Relaxed structures: P63/mmc Zr(0001) on Pnma LaYO3(110)

13 cells of Zr(0001) on 2 of LaYO3(110), with [2-750] along [001]; the film is strained by +3.3% and +0.6% in the plane and −1.2% along its normal. The learned potential PET-MAD placed the film on the substrate, for up to three pairs of terminations. DFT then relaxed up to 6 Å on each side of the interface, with the rest of the substrate held and the rest of the film rigid, and the same atoms of each slab alone.

The strained slab of P63/mmc Zr(0001) alone (Zr65), relaxed in r2SCAN+rVV10:
65
Lattice="-11.7352 0 0 -5.8676 -10.437 0 0 0 23.04" pbc="T T F"
Zr -12.008 -10.012 6.554
Zr -8.848 -9.209 6.554
Zr -5.689 -8.407 6.554
Zr -14.265 -7.604 6.554
Zr -11.105 -6.801 6.554
Zr -7.946 -5.998 6.554
Zr -4.786 -5.195 6.554
Zr -13.362 -4.392 6.554
Zr -10.202 -3.59 6.554
Zr -7.043 -2.787 6.554
Zr -3.884 -1.984 6.554
Zr -0.724 -1.181 6.554
Zr -9.3 -0.378 6.554
Zr -7.001 -9.787 8.931
Zr -15.577 -8.984 8.931
Zr -12.418 -8.181 8.931
Zr -9.258 -7.378 8.931
Zr -6.099 -6.576 8.931
Zr -14.674 -5.773 8.931
Zr -11.515 -4.97 8.931
Zr -8.355 -4.167 8.931
Zr -5.196 -3.364 8.931
Zr -2.037 -2.561 8.931
Zr -10.612 -1.758 8.931
Zr -7.453 -0.956 8.931
Zr -4.293 -0.153 8.931
Zr -12.011 -10.017 11.516
Zr -8.852 -9.214 11.516
Zr -5.693 -8.411 11.516
Zr -14.268 -7.608 11.516
Zr -11.109 -6.805 11.516
Zr -7.949 -6.002 11.516
Zr -4.79 -5.2 11.516
Zr -13.366 -4.397 11.516
Zr -10.206 -3.594 11.516
Zr -7.047 -2.791 11.516
Zr -3.887 -1.988 11.516
Zr -0.728 -1.185 11.516
Zr -9.303 -0.383 11.516
Zr -7.017 -9.791 14.103
Zr -15.593 -8.988 14.103
Zr -12.434 -8.185 14.103
Zr -9.274 -7.383 14.103
Zr -6.115 -6.58 14.103
Zr -14.69 -5.777 14.103
Zr -11.531 -4.974 14.103
Zr -8.371 -4.171 14.103
Zr -5.212 -3.368 14.103
Zr -2.052 -2.566 14.103
Zr -10.628 -1.763 14.103
Zr -7.469 -0.96 14.103
Zr -4.309 -0.157 14.103
Zr -12.017 -10.024 16.502
Zr -8.858 -9.222 16.502
Zr -5.698 -8.419 16.502
Zr -14.274 -7.616 16.502
Zr -11.114 -6.813 16.502
Zr -7.955 -6.01 16.502
Zr -4.795 -5.207 16.502
Zr -13.371 -4.405 16.502
Zr -10.212 -3.602 16.502
Zr -7.052 -2.799 16.502
Zr -3.893 -1.996 16.502
Zr -0.733 -1.193 16.502
Zr -9.309 -0.39 16.502
